Relaxed structures: V10Mn

Films of V10Mn with (100) faces were cut to different thicknesses. Each has the bulk's composition, and bare surfaces. Indices refer to the conventional cell of the ordered crystal (C2/m). On the cubic axes of the simpler crystal in which V and Mn aren't told apart, (100) is of the type {332}. The in-plane lattice was held at the bulk's, and all atoms relaxed.

V10Mn (C2/m), relaxed in PBEsol:
{"group": "C2/m", "cell": {"a": 13.748, "b": 4.156, "c": 4.864, "beta": 90.06}, "sites": [["Mn", "2a", 0, 0, 0], ["V", "4i", 0.0437, 0.5, 0.7333], ["V", "4i", 0.0889, 0, 0.4421], ["V", "4i", 0.1373, 0.5, 0.1807], ["V", "4i", 0.1782, 0, 0.9071], ["V", "4i", 0.2262, 0.5, 0.6344]]}

V10Mn (C2/m), relaxed in r2SCAN+rVV10:
{"group": "C2/m", "cell": {"a": 13.885, "b": 4.152, "c": 4.898, "beta": 90.11}, "sites": [["Mn", "2a", 0, 0, 0], ["V", "4i", 0.0434, 0.5, 0.2657], ["V", "4i", 0.0887, 0, 0.5604], ["V", "4i", 0.138, 0.5, 0.8187], ["V", "4i", 0.1775, 0, 0.0933], ["V", "4i", 0.2262, 0.5, 0.3653]]}

The (100) surface of V10Mn (C2/m), 6.9 Å film, relaxed in r2SCAN:
11
Lattice="4.1633 0 0 0 4.9096 0 0 0 19.2186" pbc="T T F"
V 0 3.11 6.757
V 2.082 4.592 7.221
V 0 0.858 7.776
V 2.082 2.252 8.281
V 0 3.603 9.02
Mn 2.082 0.009 9.609
V 0 1.326 10.199
V 2.082 2.677 10.938
V 0 4.071 11.442
V 2.082 0.337 11.998
V 0 1.818 12.462

The (100) surface of V10Mn (C2/m), 6.9 Å film, relaxed in PBEsol:
11
Lattice="4.1558 0 0 0 4.8645 0 0 0 19.2186" pbc="T T F"
V 0 3.088 6.778
V 2.078 4.536 7.242
V 0 0.856 7.797
V 2.078 2.238 8.301
V 0 3.566 9.026
Mn 2.078 0.009 9.609
V 0 1.318 10.193
V 2.078 2.646 10.917
V 0 4.027 11.421
V 2.078 0.347 11.977
V 0 1.795 12.441

The (100) surface of V10Mn (C2/m), 6.9 Å film, relaxed in r2SCAN+rVV10:
11
Lattice="4.1521 0 0 0 4.8979 0 0 0 19.2186" pbc="T T F"
V 0 3.097 6.753
V 2.076 4.578 7.219
V 0 0.854 7.778
V 2.076 2.244 8.285
V 0 3.593 9.02
Mn 2.076 0.009 9.609
V 0 1.324 10.199
V 2.076 2.672 10.934
V 0 4.063 11.441
V 2.076 0.339 11.999
V 0 1.82 12.465

The (100) surface of V10Mn (C2/m), 13.7 Å film, relaxed in r2SCAN:
22
Lattice="4.1633 0 0 0 4.9096 0 0 0 26.0922" pbc="T T F"
V 0 3.15 6.734
V 2.082 4.634 7.225
V 0 0.902 7.751
V 2.082 2.274 8.272
V 0 3.645 8.986
Mn 2.082 0.053 9.571
V 0 1.367 10.193
V 2.082 2.783 10.83
V 0 4.066 11.479
V 2.082 0.479 12.041
V 0 1.812 12.705
V 2.082 3.126 13.387
V 0 4.459 14.052
V 2.082 0.872 14.613
V 0 2.155 15.263
V 2.082 3.571 15.899
Mn 0 4.885 16.521
V 2.082 1.293 17.107
V 0 2.664 17.82
V 2.082 4.036 18.341
V 0 0.304 18.867
V 2.082 1.788 19.358

The (100) surface of V10Mn (C2/m), 13.7 Å film, relaxed in PBEsol:
22
Lattice="4.1558 0 0 0 4.8645 0 0 0 26.0922" pbc="T T F"
V 0 3.122 6.791
V 2.078 4.575 7.279
V 0 0.891 7.806
V 2.078 2.255 8.325
V 0 3.6 9.028
Mn 2.078 0.044 9.605
V 0 1.351 10.225
V 2.078 2.736 10.853
V 0 4.025 11.488
V 2.078 0.469 12.063
V 0 1.791 12.712
V 2.078 3.102 13.38
V 0 4.423 14.029
V 2.078 0.868 14.604
V 0 2.157 15.239
V 2.078 3.542 15.867
Mn 0 4.849 16.487
V 2.078 1.293 17.065
V 0 2.637 17.767
V 2.078 4.002 18.286
V 0 0.318 18.813
V 2.078 1.771 19.301

The (100) surface of V10Mn (C2/m), 13.7 Å film, relaxed in r2SCAN+rVV10:
22
Lattice="4.1521 0 0 0 4.8979 0 0 0 26.0922" pbc="T T F"
V 0 3.136 6.736
V 2.076 4.618 7.226
V 0 0.899 7.756
V 2.076 2.266 8.281
V 0 3.635 8.993
Mn 2.076 0.051 9.578
V 0 1.363 10.198
V 2.076 2.774 10.832
V 0 4.055 11.482
V 2.076 0.477 12.044
V 0 1.807 12.707
V 2.076 3.12 13.385
V 0 4.449 14.048
V 2.076 0.871 14.611
V 0 2.152 15.26
V 2.076 3.563 15.895
Mn 0 4.875 16.515
V 2.076 1.291 17.1
V 0 2.66 17.811
V 2.076 4.028 18.336
V 0 0.309 18.866
V 2.076 1.79 19.356

The (100) surface of V10Mn (C2/m), 20.6 Å film, relaxed in r2SCAN:
33
Lattice="4.1633 0 0 0 4.9096 0 0 0 32.9659" pbc="T T F"
V 0 3.153 6.696
V 2.082 4.64 7.197
V 0 0.916 7.718
V 2.082 2.28 8.242
V 0 3.648 8.943
Mn 2.082 0.052 9.533
V 0 1.367 10.149
V 2.082 2.775 10.792
V 0 4.062 11.439
V 2.082 0.48 12.006
V 0 1.806 12.663
V 2.082 3.126 13.328
V 0 4.465 14.015
V 2.082 0.904 14.558
V 0 2.166 15.251
V 2.082 3.622 15.878
Mn 0 0.019 16.483
V 2.082 1.326 17.088
V 0 2.781 17.715
V 2.082 4.044 18.408
V 0 0.482 18.951
V 2.082 1.822 19.638
V 0 3.141 20.303
V 2.082 4.467 20.96
V 0 0.885 21.527
V 2.082 2.173 22.174
V 0 3.581 22.817
Mn 2.082 4.896 23.433
V 0 1.3 24.023
V 2.082 2.667 24.724
V 0 4.031 25.247
V 2.082 0.308 25.769
V 0 1.795 26.27

The (100) surface of V10Mn (C2/m), 20.6 Å film, relaxed in PBEsol:
33
Lattice="4.1558 0 0 0 4.8645 0 0 0 32.9659" pbc="T T F"
V 0 3.107 6.792
V 2.078 4.566 7.288
V 0 0.887 7.815
V 2.078 2.247 8.333
V 0 3.586 9.022
Mn 2.078 0.026 9.605
V 0 1.335 10.221
V 2.078 2.715 10.854
V 0 4.007 11.484
V 2.078 0.458 12.068
V 0 1.775 12.709
V 2.078 3.089 13.361
V 0 4.419 14.031
V 2.078 0.889 14.59
V 0 2.161 15.263
V 2.078 3.582 15.882
Mn 0 0.019 16.483
V 2.078 1.32 17.084
V 0 2.741 17.703
V 2.078 4.014 18.376
V 0 0.483 18.935
V 2.078 1.813 19.604
V 0 3.127 20.256
V 2.078 4.444 20.898
V 0 0.895 21.481
V 2.078 2.187 22.112
V 0 3.567 22.745
Mn 2.078 0.012 23.361
V 0 1.316 23.944
V 2.078 2.655 24.633
V 0 4.015 25.151
V 2.078 0.336 25.677
V 0 1.795 26.174

The (100) surface of V10Mn (C2/m), 20.6 Å film, relaxed in r2SCAN+rVV10:
33
Lattice="4.1521 0 0 0 4.8979 0 0 0 32.9659" pbc="T T F"
V 0 3.144 6.707
V 2.076 4.63 7.205
V 0 0.917 7.732
V 2.076 2.279 8.258
V 0 3.644 8.959
Mn 2.076 0.056 9.547
V 0 1.369 10.163
V 2.076 2.773 10.803
V 0 4.058 11.45
V 2.076 0.484 12.018
V 0 1.808 12.674
V 2.076 3.125 13.336
V 0 4.459 14.021
V 2.076 0.905 14.565
V 0 2.166 15.254
V 2.076 3.614 15.879
Mn 0 0.019 16.483
V 2.076 1.322 17.087
V 0 2.77 17.712
V 2.076 4.03 18.401
V 0 0.477 18.945
V 2.076 1.811 19.63
V 0 3.128 20.292
V 2.076 4.452 20.948
V 0 0.878 21.516
V 2.076 2.162 22.163
V 0 3.567 22.803
Mn 2.076 4.879 23.418
V 0 1.292 24.007
V 2.076 2.657 24.708
V 0 4.019 25.234
V 2.076 0.305 25.761
V 0 1.791 26.259
